Relaxed structures: Pm-3m CsPbBr3(100) on P4mm BaTiO3(100)

1 cell of CsPbBr3(100) on 2 of BaTiO3(100), with [001] along [011]; the film is strained by −2.9% and −4.4% in the plane and +1.3% along its normal. The learned potential PET-MAD placed the film on the substrate, for up to three pairs of terminations. DFT then relaxed up to 6 Å on each side of the interface, with the rest of the substrate held and the rest of the film rigid, and the same atoms of each slab alone.

The interface (10 Ba, 12 Br, 4 Cs, 30 O, 4 Pb and 10 Ti atoms), relaxed in r2SCAN+rVV10:
70
Lattice="3.9762 4.0379 0 -3.9762 4.0379 0 0 0 56" pbc="T T F"
O -1.995 6.006 7.548
O 1.981 6.006 7.548
Ba 0.01 0.02 7.593
Ba 0.01 4.058 7.593
Ti -1.972 2.074 9.441
Ti 2.004 2.074 9.441
O -0.008 1.98 9.459
O -1.99 3.969 9.451
O 1.986 3.969 9.451
O -0.008 6.018 9.459
Ba 0.004 0.014 11.498
Ba 0.004 4.052 11.498
O -1.99 6.01 11.488
O 1.986 6.01 11.488
O 0 1.974 13.459
Ti -1.988 2.087 13.459
Ti 1.988 2.087 13.459
O -1.988 3.953 13.459
O 1.988 3.953 13.459
O 0 6.012 13.459
Ba 0 0.013 15.447
Ba 0 4.051 15.447
O -1.988 6.012 15.447
O 1.988 6.012 15.447
O 0 1.974 17.435
Ti -1.988 2.087 17.435
Ti 1.988 2.087 17.435
O -1.988 3.953 17.435
O 1.988 3.953 17.435
O 0 6.012 17.435
Ba 0 0.013 19.423
Ba 0 4.051 19.423
O -1.988 6.012 19.423
O 1.988 6.012 19.423
O 0.042 1.969 21.404
Ti -2.048 2.097 21.401
Ti 1.926 2.099 21.4
O -1.97 3.941 21.411
O 2.001 3.941 21.405
O 0.042 6.004 21.414
Ba 3.956 4.048 23.408
O -1.972 6.008 23.401
O 2.022 5.997 23.399
Ba -0.022 4.052 23.464
Ti -2.074 2.109 25.32
Ti 1.91 2.102 25.324
O 0.072 1.906 25.391
O -1.987 3.916 25.356
O 2.047 3.912 25.381
O 0.068 6.025 25.356
Pb 3.962 4.042 27.333
Br -1.884 5.93 28.044
Br 1.992 6.012 28.057
Br 0.022 8.03 30.482
Cs 0.059 3.942 30.715
Br -1.948 5.987 33.444
Br 2.028 5.987 33.444
Pb 0.04 8.005 33.444
Cs 0.04 3.968 36.424
Br 0.04 8.005 36.424
Br -1.948 5.987 39.404
Br 2.028 5.987 39.404
Pb 0.04 8.005 39.404
Cs 0.04 3.968 42.383
Br 0.04 8.005 42.383
Br -1.956 6.002 45.199
Br 2.013 5.976 45.2
Pb 0.041 8.013 45.496
Cs 0.039 3.97 47.78
Br 0.027 8.008 48.43

The strained slab of Pm-3m CsPbBr3(100) alone (12 Br, 4 Cs and 4 Pb atoms), relaxed in r2SCAN+rVV10:
20
Lattice="3.9762 4.0379 0 -3.9762 4.0379 0 0 0 34.56" pbc="T T F"
Pb 0.046 8 6.825
Br -1.945 5.98 7.31
Br 2.032 5.978 7.301
Br 0.045 7.996 9.734
Cs 0.051 3.957 9.848
Br -1.944 5.98 12.749
Br 2.032 5.98 12.749
Pb 0.044 7.999 12.749
Cs 0.044 3.961 15.729
Br 0.044 7.999 15.729
Br -1.944 5.98 18.709
Br 2.032 5.98 18.709
Pb 0.044 7.999 18.709
Cs 0.044 3.961 21.688
Br 0.044 7.999 21.688
Br -1.951 5.996 24.504
Br 2.018 5.97 24.505
Pb 0.046 8.007 24.801
Cs 0.043 3.964 27.085
Br 0.031 8.002 27.735

The interface (10 Ba, 12 Br, 4 Cs, 30 O, 4 Pb and 10 Ti atoms), relaxed in r2SCAN+rVV10:
70
Lattice="3.9762 4.0379 0 -3.9762 4.0379 0 0 0 56" pbc="T T F"
O 0.096 1.929 7.186
O -1.941 3.887 7.208
O 2.035 3.887 7.208
O 0.096 5.967 7.186
Ti -2.064 2.096 7.318
Ti 1.912 2.096 7.318
Ba -0.019 4.047 9.119
Ba 3.957 4.047 9.119
O -1.966 6.004 9.198
O 2.011 6.004 9.198
O 0.048 1.962 11.186
Ti -2.057 2.101 11.203
Ti 1.919 2.101 11.203
O -1.969 3.935 11.188
O 2.007 3.935 11.188
O 0.048 6 11.186
Ba 0 0.013 13.172
Ba 0 4.051 13.172
O -1.988 6.012 13.172
O 1.988 6.012 13.172
O 0 1.974 15.16
Ti -1.988 2.087 15.16
Ti 1.988 2.087 15.16
O -1.988 3.953 15.16
O 1.988 3.953 15.16
O 0 6.012 15.16
Ba 0 0.013 17.148
Ba 0 4.051 17.148
O -1.988 6.012 17.148
O 1.988 6.012 17.148
O 0 1.974 19.136
Ti -1.988 2.087 19.136
Ti 1.988 2.087 19.136
O -1.988 3.953 19.136
O 1.988 3.953 19.136
O 0 6.012 19.136
Ba -0.002 0.013 21.107
Ba -0.001 4.05 21.107
O -1.986 6.006 21.09
O 1.99 6.016 21.139
O -0.013 1.978 23.132
Ti -1.998 2.076 23.109
O -1.985 3.944 23.134
O 1.99 3.983 23.138
O 0.026 6.017 23.133
Ti 1.977 2.086 23.171
Ba 0.001 0.011 25.032
Ba -0.008 4.051 25.033
O -1.983 5.998 24.991
O 1.991 6.024 25.191
Pb -1.986 2.017 27.71
Br 0.011 4.031 28.345
Br -0.004 8.071 28.344
Br -1.985 2.021 30.837
Cs -1.969 6.046 31.06
Pb -1.979 2.017 33.806
Br -3.967 4.035 33.806
Br 0.009 4.035 33.806
Br -1.979 2.017 36.786
Cs -1.979 6.055 36.786
Pb -1.979 2.017 39.766
Br -3.967 4.035 39.766
Br 0.009 4.035 39.766
Br -1.979 2.017 42.745
Cs -1.979 6.055 42.745
Br 0.001 4.051 45.561
Br -0.006 8.063 45.562
Pb -1.978 2.024 45.858
Cs -1.981 6.057 48.142
Br 1.984 6.057 48.792

The interface (10 Ba, 12 Br, 4 Cs, 30 O, 4 Pb and 10 Ti atoms), relaxed in r2SCAN+rVV10:
70
Lattice="3.9762 4.0379 0 -3.9762 4.0379 0 0 0 56" pbc="T T F"
O -1.995 6.006 7.307
O 1.981 6.006 7.307
Ba 0.01 0.02 7.353
Ba 0.01 4.058 7.353
O -0.008 1.98 9.218
Ti -1.972 2.074 9.2
Ti 2.004 2.074 9.2
O -1.99 3.969 9.21
O 1.986 3.969 9.21
O -0.008 6.018 9.218
O -1.99 6.01 11.248
O 1.986 6.01 11.248
Ba 0.004 0.014 11.258
Ba 0.004 4.052 11.258
O 0 1.974 13.218
Ti -1.988 2.087 13.218
Ti 1.988 2.087 13.218
O -1.988 3.953 13.218
O 1.988 3.953 13.218
O 0 6.012 13.218
Ba 0 0.013 15.206
Ba 0 4.051 15.206
O -1.988 6.012 15.206
O 1.988 6.012 15.206
O 0 1.974 17.194
Ti -1.988 2.087 17.194
Ti 1.988 2.087 17.194
O -1.988 3.953 17.194
O 1.988 3.953 17.194
O 0 6.012 17.194
Ba 0 0.013 19.182
Ba 0 4.051 19.182
O -1.988 6.012 19.182
O 1.988 6.012 19.182
Ti 1.923 2.099 21.135
O 0.048 1.965 21.182
Ti -2.059 2.102 21.181
O -1.969 3.939 21.16
O 2.007 3.938 21.178
O 0.046 6.003 21.16
O -1.93 5.972 23.129
Ba -0.022 4.041 23.236
Ba 3.962 4.05 23.227
O 1.985 6.029 23.19
Ti 1.916 2.104 24.973
O 0.116 1.94 25.094
O 2.03 3.886 25.068
Ti 1.901 6.133 25.132
O -1.94 3.893 25.233
O 0.069 5.96 25.241
Br 2.469 5.482 27.807
Cs -1.061 4.967 28.218
Pb 2.732 5.205 30.783
Br 0.867 3.063 30.871
Br 0.777 7.226 31.105
Cs -1.23 5.196 33.78
Br 2.746 5.196 33.78
Br 0.758 3.177 36.76
Pb 2.746 5.196 36.76
Br 0.758 7.215 36.76
Cs -1.23 5.196 39.74
Br 2.746 5.196 39.74
Br 0.758 3.177 42.719
Pb 2.746 5.196 42.719
Br 0.758 7.215 42.719
Cs -1.223 5.191 45.623
Br 2.743 5.192 45.731
Br 0.76 3.179 48.151
Br 0.756 7.213 48.158
Pb 2.75 5.2 48.65

The strained slab of Pm-3m CsPbBr3(100) alone (12 Br, 4 Cs and 4 Pb atoms), relaxed in r2SCAN+rVV10:
20
Lattice="3.9762 4.0379 0 -3.9762 4.0379 0 0 0 34.56" pbc="T T F"
Br 2.755 5.19 6.858
Cs -1.214 5.189 7.491
Pb 2.759 5.189 9.807
Br 0.771 3.17 10.036
Br 0.77 7.206 10.034
Cs -1.217 5.185 12.869
Br 2.76 5.185 12.869
Br 0.771 3.166 15.849
Pb 2.76 5.185 15.849
Br 0.771 7.204 15.849
Cs -1.217 5.185 18.829
Br 2.76 5.185 18.829
Br 0.771 3.166 21.809
Pb 2.76 5.185 21.809
Br 0.771 7.204 21.809
Cs -1.209 5.18 24.712
Br 2.757 5.182 24.821
Br 0.774 3.168 27.24
Br 0.769 7.202 27.247
Pb 2.764 5.189 27.739
